Computed properties of Na4ZnBi2 (R-3m)

This crystal was derived from Na4ZnAs2 (R-3m; itself a constructed crystal) by replacing As by Bi.

HSE06: hybrid DFT (VASP), gave the structure
r2SCAN: meta-GGA DFT (VASP), relaxed for itself
PBEsol+U: plane-wave DFT (VASP; U = 7.5 eV on Zn d), at the HSE06 geometry

Computing times, on virtual CPUs of a shared Intel Xeon server
Method | k-points | One run
HSE06 (VASP) | 3×3×3 | 8.4 min on 4 CPUs
r2SCAN (VASP) | 6×6×6 | 5.4 min on 2 CPUs
PBEsol+U (VASP) | 6×6×6 | 2.1 min on 1 CPU
HSE12 (VASP) | 3×3×3 | 2.7 min on 8 CPUs
One run is the wall time to compute the 7-atom cell from scratch, at fixed geometry with those k-points, plus any analysis of its bands, orbitals and charges, which differs between methods. Semilocal runs correct the energies, forces and stresses of HSE06 (VASP) for a coarse k-mesh, and a single run's time leaves them out.

Spin-orbit coupling is left out of the properties listed below, though the crystal holds Bi. The HSE06 k-mesh is coarse, which can put its gap about 0.05 eV off.

The crystal is trigonal (R-3m). Its primitive cell in JSON:
{"lattice_angstrom": [[2.7515, 4.7658, 0.0], [-2.7515, 4.7658, 0.0], [0.0, -3.1772, 9.1948]], "species": ["Na", "Na", "Na", "Na", "Zn", "Bi", "Bi"], "fractional": [[0.2113, 0.2113, 0.6339], [0.7887, 0.7887, 0.3661], [0.3987, 0.3987, 0.1961], [0.6013, 0.6013, 0.8039], [0.0, 0.0, 0.0], [0.0932, 0.0932, 0.2796], [0.9068, 0.9068, 0.7204]]}

At 0 K, the machine-learned potential PET-MAD-S 1.6+D3(BJ) finds almost no stiffness against one strain.

Property | HSE06 | r2SCAN | PBEsol+U
Band gap (eV) | 0.59 | 0.52 | 0.02
Formation energy (eV/atom) | −0.344 | −0.384 | n/a
Volume per atom (Å³) | 34.45 | 33.70 | n/a
Harmonic-mean electron mass (m_e) | n/a | 0.128 | n/a
Harmonic-mean hole mass (m_e) | n/a | 0.48 | n/a

In HSE06 the gap is indirect; the conduction edge is mainly Bi s and Na s. SOGGA in the program VASP disagrees on the formation energy, giving −0.184 eV/atom. mBJ in the program VASP has no result, as it failed a test of convergence.